Relaxed structures: Fm-3m Fe3Si(100) on R-3m NaYS2(10-14)

2 cells of Fe3Si(100) on 1 of NaYS2(10-14), with [011] along [1-210]; the film is strained by +0.8% and −0.2% in the plane and −0.3% along its normal. The learned potential PET-MAD placed the film on the substrate, for up to three pairs of terminations. DFT then relaxed up to 6 Å on each side of the interface, with the rest of the substrate held and the rest of the film rigid, and the same atoms of each slab alone.

The interface (30 Fe, 7 Na, 14 S, 10 Si and 7 Y atoms), relaxed in r2SCAN+rVV10:
68
Lattice="3.9587 0 0 0 7.9919 0 0 0 44.8" pbc="T T F"
S 1.982 6.346 6.598
Na 0.003 4.247 6.72
S 1.98 2.053 6.797
Y 0.002 0.126 6.882
S 0 0.292 9.522
Y 1.979 2.21 9.527
Na 1.978 6.169 9.516
S 3.958 4.085 9.618
S 1.979 2.248 12.288
Na 0 0.148 12.359
Y 0 4.144 12.359
S 1.979 6.041 12.43
S 0 4.208 15.1
S 0 0.01 15.242
Na 1.979 2.109 15.171
Y 1.979 6.105 15.171
S 1.979 6.169 17.913
Y 0 0.074 17.983
Na 0 4.07 17.983
S 1.979 1.971 18.054
S 0.001 0.095 20.69
Y 1.981 2.021 20.838
Na 1.982 5.956 20.769
S 0.002 3.899 20.932
Na 0.005 7.818 23.298
S 1.985 1.881 23.662
Y 0.007 3.899 23.703
S 1.985 5.806 24.171
Fe 0.006 1.719 25.716
Fe 0.009 6.202 25.748
Fe 1.99 7.966 25.698
Fe 1.991 3.936 25.787
Si 0.011 3.921 27.159
Fe 1.99 1.928 27.266
Fe 1.99 5.982 27.272
Si 0.01 7.963 27.338
Fe 1.99 3.951 28.603
Fe 0.01 5.918 28.628
Fe 0.01 1.977 28.654
Fe 1.989 7.946 28.669
Si 1.99 1.964 30.047
Fe 0.01 3.951 30.034
Si 1.99 5.933 30.045
Fe 0.01 7.938 30.039
Fe 0.01 1.947 31.432
Fe 1.99 3.945 31.432
Fe 0.01 5.943 31.432
Fe 1.99 7.941 31.432
Fe 1.99 1.947 32.83
Si 0.01 3.945 32.83
Fe 1.99 5.943 32.83
Si 0.01 7.941 32.83
Fe 0.01 1.947 34.227
Fe 1.99 3.945 34.227
Fe 0.01 5.943 34.227
Fe 1.99 7.941 34.227
Si 1.99 1.947 35.625
Fe 0.01 3.945 35.625
Si 1.99 5.943 35.625
Fe 0.01 7.941 35.625
Fe 0.01 1.947 37.023
Fe 1.99 3.945 37.023
Fe 0.01 5.943 37.023
Fe 1.99 7.941 37.023
Fe 1.99 1.947 38.42
Si 0.01 3.945 38.42
Fe 1.99 5.943 38.42
Si 0.01 7.941 38.42

The strained slab of Fm-3m Fe3Si(100) alone (30 Fe and 10 Si atoms), relaxed in r2SCAN+rVV10:
40
Lattice="3.9587 0 0 0 7.9919 0 0 0 25.6" pbc="T T F"
Fe 3.933 1.962 6.456
Fe 1.996 3.911 6.452
Fe 3.933 5.957 6.456
Fe 1.996 7.906 6.452
Fe 1.97 1.932 7.943
Fe 1.97 5.928 7.943
Si 0.004 3.945 7.98
Si 0.004 7.941 7.98
Fe 3.952 1.939 9.334
Fe 1.977 3.933 9.331
Fe 3.952 5.935 9.334
Fe 1.977 7.928 9.331
Si 1.974 1.935 10.724
Fe 3.955 3.936 10.721
Si 1.974 5.931 10.724
Fe 3.955 7.931 10.721
Fe 3.955 1.938 12.101
Fe 1.976 3.936 12.101
Fe 3.955 5.934 12.101
Fe 1.976 7.932 12.101
Fe 1.976 1.938 13.499
Si 3.955 3.936 13.499
Fe 1.976 5.934 13.499
Si 3.955 7.932 13.499
Fe 3.955 1.938 14.897
Fe 1.976 3.936 14.897
Fe 3.955 5.934 14.897
Fe 1.976 7.932 14.897
Si 1.976 1.938 16.294
Fe 3.955 3.936 16.294
Si 1.976 5.934 16.294
Fe 3.955 7.932 16.294
Fe 3.955 1.938 17.692
Fe 1.976 3.936 17.692
Fe 3.955 5.934 17.692
Fe 1.976 7.932 17.692
Fe 1.976 1.938 19.09
Si 3.955 3.936 19.09
Fe 1.976 5.934 19.09
Si 3.955 7.932 19.09

The interface (30 Fe, 7 Na, 14 S, 10 Si and 7 Y atoms), relaxed in r2SCAN+rVV10:
68
Lattice="3.9587 0 0 0 7.9919 0 0 0 46.08" pbc="T T F"
S 1.982 6.346 6.933
S 1.98 2.053 7.131
Na 0.003 4.247 7.054
Y 0.002 0.126 7.217
S 0 0.292 9.857
Y 1.979 2.21 9.862
Na 1.978 6.169 9.851
S 3.958 4.085 9.952
S 1.979 2.248 12.623
Na 0 0.148 12.694
Y 0 4.144 12.694
S 1.979 6.041 12.764
S 0 4.208 15.435
Na 1.979 2.109 15.506
Y 1.979 6.105 15.506
S 0 0.01 15.576
S 1.979 6.169 18.247
Y 0 0.074 18.318
Na 0 4.07 18.318
S 1.979 1.971 18.389
S 0.003 0.141 21.044
Y 1.982 2.035 21.142
Na 1.982 6.027 21.121
S 0.004 3.919 21.177
Na 0.004 7.964 23.817
S 1.986 2.102 23.917
Y 0.005 4.069 23.905
S 1.986 5.916 24.008
Fe 2.002 1.97 26.461
Fe 1.997 5.92 26.461
Si 0.015 3.94 26.757
Si 0.016 7.943 26.753
Fe 0.015 1.944 27.941
Fe 0.015 5.947 27.941
Fe 1.995 7.947 27.931
Fe 1.994 3.942 27.955
Si 1.995 1.945 29.368
Fe 0.017 3.945 29.382
Si 1.996 5.947 29.362
Fe 0.017 7.939 29.377
Fe 0.016 1.947 30.771
Fe 1.996 3.946 30.782
Fe 0.017 5.944 30.77
Fe 1.996 7.941 30.774
Fe 1.996 1.947 32.159
Si 0.017 3.945 32.159
Fe 1.996 5.943 32.159
Si 0.017 7.941 32.159
Fe 0.017 1.947 33.557
Fe 1.996 3.945 33.557
Fe 0.017 5.943 33.557
Fe 1.996 7.941 33.557
Si 1.996 1.947 34.955
Fe 0.017 3.945 34.955
Si 1.996 5.943 34.955
Fe 0.017 7.941 34.955
Fe 0.017 1.947 36.352
Fe 1.996 3.945 36.352
Fe 0.017 5.943 36.352
Fe 1.996 7.941 36.352
Fe 1.996 1.947 37.75
Si 0.017 3.945 37.75
Fe 1.996 5.943 37.75
Si 0.017 7.941 37.75
Fe 0.017 1.947 39.148
Fe 1.996 3.945 39.148
Fe 0.017 5.943 39.148
Fe 1.996 7.941 39.148

The strained slab of Fm-3m Fe3Si(100) alone (30 Fe and 10 Si atoms), relaxed in r2SCAN+rVV10:
40
Lattice="3.9587 0 0 0 7.9919 0 0 0 25.6" pbc="T T F"
Fe 1.997 1.947 6.548
Fe 1.997 5.943 6.548
Si 0.018 3.945 6.639
Si 0.018 7.941 6.639
Fe 0.018 1.947 7.88
Fe 1.997 3.945 7.875
Fe 0.018 5.943 7.88
Fe 1.997 7.941 7.875
Si 1.997 1.947 9.315
Fe 0.018 3.945 9.322
Si 1.997 5.943 9.315
Fe 0.018 7.941 9.322
Fe 0.018 1.947 10.708
Fe 1.997 3.945 10.714
Fe 0.018 5.943 10.708
Fe 1.997 7.941 10.714
Fe 1.997 1.947 12.101
Si 0.018 3.945 12.101
Fe 1.997 5.943 12.101
Si 0.018 7.941 12.101
Fe 0.018 1.947 13.499
Fe 1.997 3.945 13.499
Fe 0.018 5.943 13.499
Fe 1.997 7.941 13.499
Si 1.997 1.947 14.897
Fe 0.018 3.945 14.897
Si 1.997 5.943 14.897
Fe 0.018 7.941 14.897
Fe 0.018 1.947 16.294
Fe 1.997 3.945 16.294
Fe 0.018 5.943 16.294
Fe 1.997 7.941 16.294
Fe 1.997 1.947 17.692
Si 0.018 3.945 17.692
Fe 1.997 5.943 17.692
Si 0.018 7.941 17.692
Fe 0.018 1.947 19.09
Fe 1.997 3.945 19.09
Fe 0.018 5.943 19.09
Fe 1.997 7.941 19.09
